Relaxed structures: R3m BaTiO3(11-20) on F-43m CdTe(110)

4 cells of BaTiO3(11-20) on 3 of CdTe(110), with [1-10-1] along [1-1-2]; the film is strained by +0.0% and −0.3% in the plane and +0.5% along its normal. The learned potential PET-MAD placed the film on the substrate, for up to three pairs of terminations. DFT then relaxed up to 6 Å on each side of the interface, with the rest of the substrate held and the rest of the film rigid, and the same atoms of each slab alone.

The interface (28 Ba, 30 Cd, 84 O, 30 Te and 28 Ti atoms), relaxed in r2SCAN+rVV10:
200
Lattice="4.6152 6.5269 0 -9.2304 6.5269 0 0 0 56" pbc="T T F"
Te -4.618 5.041 6.759
Te -0.002 5.041 6.759
Te -4.618 11.568 6.759
Cd -2.311 3.733 7.566
Cd 2.304 3.733 7.566
Cd -2.311 10.26 7.566
Cd -4.616 6.459 9.18
Cd -0.001 6.459 9.18
Cd -4.616 12.986 9.18
Te -6.926 8.105 9.308
Te -2.31 8.105 9.308
Te 2.305 8.106 9.308
Cd -2.308 3.264 11.57
Cd 2.308 3.264 11.57
Te -4.615 4.895 11.57
Te 0 4.895 11.57
Cd -2.308 9.79 11.57
Te -4.615 11.422 11.57
Cd 0 0 13.878
Te -2.308 1.632 13.878
Cd -4.615 6.527 13.878
Cd 0 6.527 13.878
Te -6.923 8.159 13.878
Te -2.308 8.159 13.878
Cd -2.308 3.264 16.185
Cd 2.308 3.264 16.185
Te -4.615 4.895 16.185
Te 0 4.895 16.185
Cd -2.308 9.79 16.185
Te -4.615 11.422 16.185
Cd 0 0 18.493
Te -2.308 1.632 18.493
Cd -4.615 6.527 18.493
Cd 0 6.527 18.493
Te -6.923 8.159 18.493
Te -2.308 8.159 18.493
Cd -2.308 3.264 20.8
Cd 2.308 3.263 20.8
Te -4.615 4.895 20.8
Te 0 4.895 20.8
Cd -2.308 9.79 20.8
Te -4.615 11.422 20.8
Cd 0 0 23.108
Te -2.308 1.632 23.108
Cd -4.615 6.527 23.108
Cd 0 6.527 23.108
Te -6.923 8.159 23.108
Te -2.308 8.159 23.108
Cd 2.243 3.327 25.348
Cd -2.463 3.411 25.278
Te -4.521 11.216 25.31
Te -0.062 4.891 25.356
Te -4.726 5.042 25.529
Cd -2.135 9.573 25.614
Cd -0.097 0.427 26.819
Te -2.315 1.819 27.505
Cd 0.234 6.544 27.565
Cd -4.752 6.905 27.72
Te -7.169 8.411 27.739
Te -2.143 8.042 28.028
O -5.572 6.264 29.653
O 0.884 6.351 29.759
O -1.49 3.472 30.011
O -3.929 9.974 30
Ba 0.835 8.953 30.796
Ba -3.71 12.348 30.87
Ba -1.461 5.829 30.971
O 3.261 7.341 31.019
Ba -6.07 8.949 31.001
Ti -0.481 2.649 31.149
Ti 1.872 5.811 31.144
Ti -2.834 9.158 31.094
O -1.37 10.562 31.13
O 0.994 4.019 31.154
Ti -5.004 5.729 31.23
O -3.642 7.402 31.187
O -3.615 4.832 32.332
O 3.328 4.873 32.341
O 0.953 1.583 32.446
O -1.289 8.152 32.446
O -6.058 6.541 32.455
O 0.928 6.545 32.481
O -1.362 3.248 32.62
O -3.662 9.806 32.618
Ti -5.007 10.638 33.843
Ti -2.699 4.08 33.88
Ba 0.848 4.112 33.921
O -1.396 5.774 33.856
Ti -7.357 7.379 33.878
Ba -3.772 7.387 33.912
Ti -0.424 7.392 33.867
Ba 3.152 7.36 33.894
O -6.017 9.034 33.855
O 0.925 9.033 33.883
Ba -1.478 10.617 33.92
O -3.705 12.294 33.887
O -3.708 4.927 35.236
O 3.213 4.925 35.239
O 0.896 1.668 35.27
O -1.412 3.302 35.345
O 0.92 6.55 35.333
O -6.004 6.551 35.327
O -1.405 8.191 35.268
O -3.714 9.817 35.353
Ti -0.418 2.472 36.717
O 0.913 4.15 36.719
Ti -5.033 5.736 36.717
Ba -1.483 5.743 36.717
Ti 1.89 5.736 36.717
O -3.702 7.414 36.719
O 3.221 7.414 36.719
Ba -6.099 9.006 36.717
Ti -2.726 8.999 36.717
Ba 0.824 9.006 36.717
O -1.394 10.677 36.719
Ba -3.791 12.269 36.717
O -1.375 3.283 38.124
O -5.99 6.546 38.124
O 0.932 6.546 38.124
O -3.683 9.81 38.124
O 0.931 1.652 38.156
O -3.684 4.915 38.156
O 3.239 4.915 38.156
O -1.377 8.179 38.156
Ti -2.726 4.104 39.557
Ba 0.824 4.111 39.557
O -1.394 5.782 39.559
Ti -7.341 7.368 39.557
Ba -3.791 7.374 39.557
Ti -0.418 7.368 39.557
Ba 3.132 7.374 39.557
O -6.009 9.046 39.559
O 0.913 9.046 39.559
Ti -5.033 10.631 39.557
Ba -1.483 10.638 39.557
O -3.702 12.309 39.559
O 0.932 1.651 40.965
O -1.377 3.284 40.996
O -3.683 4.914 40.965
O 3.24 4.914 40.965
O -5.992 6.547 40.996
O 0.931 6.547 40.996
O -1.375 8.178 40.965
O -3.684 9.81 40.996
Ti -0.418 2.472 42.398
O 0.913 4.15 42.4
Ti -5.033 5.736 42.398
Ba -1.483 5.743 42.398
Ti 1.89 5.736 42.398
O -3.702 7.414 42.4
O 3.221 7.414 42.4
Ba -6.099 9.006 42.398
Ti -2.726 8.999 42.398
Ba 0.824 9.006 42.398
O -1.394 10.677 42.4
Ba -3.791 12.269 42.398
O 0.931 1.652 43.837
O -1.375 3.283 43.805
O -3.684 4.915 43.837
O 3.239 4.915 43.837
O -5.99 6.546 43.805
O 0.932 6.546 43.805
O -1.377 8.179 43.837
O -3.683 9.81 43.805
Ba 0.848 4.107 45.205
Ba -3.768 7.371 45.205
Ba 3.155 7.371 45.205
Ba -1.46 10.634 45.205
Ti -2.721 4.112 45.257
O -1.385 5.771 45.252
Ti -7.337 7.376 45.257
Ti -0.414 7.376 45.257
O -6 9.034 45.252
O 0.923 9.035 45.252
Ti -5.029 10.639 45.257
O -3.692 12.298 45.252
O -1.375 3.274 46.57
O -5.99 6.538 46.57
O 0.933 6.538 46.57
O -3.682 9.801 46.57
O 0.999 1.598 46.715
O -3.617 4.862 46.715
O 3.306 4.862 46.715
O -1.309 8.125 46.715
Ti -0.471 2.607 47.982
Ti -5.086 5.871 47.982
Ti 1.837 5.871 47.982
Ti -2.778 9.134 47.982
O 0.995 4.051 48.061
O -3.621 7.315 48.061
O 3.302 7.315 48.061
O -1.313 10.578 48.061
Ba -1.442 5.748 48.202
Ba -6.058 9.011 48.202
Ba 0.865 9.011 48.202
Ba -3.75 12.275 48.202
O -1.443 3.312 49.238
O -6.058 6.576 49.238
O 0.865 6.576 49.238
O -3.75 9.839 49.238

The strained slab of R3m BaTiO3(11-20) alone (28 Ba, 84 O and 28 Ti atoms), relaxed in r2SCAN+rVV10:
140
Lattice="4.6152 6.5269 0 -9.2304 6.5269 0 0 0 33.6" pbc="T T F"
O -1.464 3.324 7.132
O -6.078 6.587 7.132
O 0.845 6.587 7.132
O -3.771 9.851 7.132
Ba -1.449 5.75 8.177
Ba -6.065 9.013 8.177
Ba 0.858 9.013 8.177
Ba -3.757 12.276 8.177
O 0.981 4.051 8.303
O -3.634 7.316 8.302
O 3.288 7.315 8.302
O -1.326 10.579 8.302
Ti -0.478 2.614 8.373
Ti -5.094 5.877 8.373
Ti 1.83 5.878 8.373
Ti -2.786 9.14 8.373
O 0.992 1.598 9.638
O -3.622 4.863 9.638
O 3.3 4.862 9.638
O -1.315 8.125 9.638
O -1.378 3.273 9.796
O -5.993 6.536 9.796
O 0.93 6.537 9.796
O -3.685 9.8 9.796
Ti -2.727 4.121 11.104
Ba 0.843 4.111 11.147
O -1.395 5.771 11.104
Ti -7.343 7.384 11.104
Ba -3.772 7.375 11.147
Ti -0.42 7.384 11.104
Ba 3.151 7.374 11.147
O -6.011 9.034 11.103
O 0.912 9.034 11.103
Ti -5.035 10.648 11.104
Ba -1.465 10.638 11.147
O -3.703 12.297 11.104
O 0.901 1.668 12.492
O -3.714 4.931 12.492
O 3.208 4.931 12.492
O -1.407 8.195 12.492
O -1.398 3.294 12.58
O -6.013 6.557 12.58
O 0.91 6.558 12.58
O -3.706 9.821 12.58
Ti -0.42 2.477 13.957
O 0.912 4.155 13.958
Ti -5.035 5.74 13.957
Ba -1.485 5.747 13.956
Ti 1.888 5.74 13.957
O -3.703 7.418 13.958
O 3.219 7.418 13.958
Ba -6.1 9.01 13.956
Ti -2.727 9.004 13.957
Ba 0.822 9.01 13.956
O -1.396 10.682 13.958
Ba -3.793 12.274 13.956
O 0.929 1.656 15.396
O -1.377 3.287 15.364
O -3.686 4.92 15.396
O 3.237 4.92 15.396
O -5.992 6.55 15.364
O 0.931 6.55 15.364
O -1.378 8.183 15.396
O -3.684 9.814 15.364
Ti -2.727 4.108 16.797
Ba 0.822 4.115 16.797
O -1.396 5.786 16.799
Ti -7.343 7.372 16.797
Ba -3.793 7.379 16.797
Ti -0.42 7.372 16.797
Ba 3.13 7.379 16.797
O -6.011 9.05 16.799
O 0.912 9.05 16.799
Ti -5.035 10.635 16.797
Ba -1.485 10.642 16.797
O -3.704 12.313 16.799
O 0.931 1.655 18.204
O -1.378 3.288 18.236
O -3.684 4.919 18.204
O 3.238 4.919 18.204
O -5.994 6.551 18.236
O 0.929 6.551 18.236
O -1.377 8.182 18.204
O -3.686 9.815 18.236
Ti -0.42 2.477 19.637
O 0.912 4.155 19.64
Ti -5.035 5.74 19.637
Ba -1.485 5.747 19.637
Ti 1.888 5.74 19.637
O -3.703 7.418 19.64
O 3.219 7.418 19.64
Ba -6.1 9.01 19.637
Ti -2.727 9.004 19.637
Ba 0.822 9.01 19.637
O -1.396 10.682 19.64
Ba -3.793 12.274 19.637
O -1.377 3.287 21.045
O -5.992 6.55 21.045
O 0.931 6.55 21.045
O -3.684 9.814 21.045
O 0.929 1.656 21.077
O -3.686 4.92 21.077
O 3.237 4.92 21.077
O -1.378 8.183 21.077
Ba 0.846 4.112 22.445
Ba -3.769 7.375 22.445
Ba 3.154 7.375 22.445
Ba -1.462 10.639 22.445
Ti -2.723 4.117 22.496
O -1.386 5.775 22.492
Ti -7.338 7.38 22.496
Ti -0.416 7.38 22.496
O -6.002 9.039 22.492
O 0.921 9.039 22.492
Ti -5.031 10.643 22.496
O -3.694 12.302 22.492
O -1.376 3.279 23.81
O -5.992 6.542 23.81
O 0.931 6.542 23.81
O -3.684 9.806 23.81
O 0.997 1.603 23.955
O -3.618 4.866 23.955
O 3.304 4.866 23.955
O -1.311 8.129 23.955
Ti -0.472 2.611 25.221
Ti -5.088 5.875 25.221
Ti 1.835 5.875 25.221
Ti -2.78 9.138 25.221
O 0.993 4.055 25.301
O -3.622 7.319 25.301
O 3.3 7.319 25.301
O -1.315 10.582 25.301
Ba -1.444 5.752 25.442
Ba -6.059 9.015 25.442
Ba 0.864 9.016 25.442
Ba -3.752 12.279 25.442
O -1.444 3.317 26.478
O -6.06 6.58 26.478
O 0.863 6.58 26.478
O -3.752 9.844 26.478
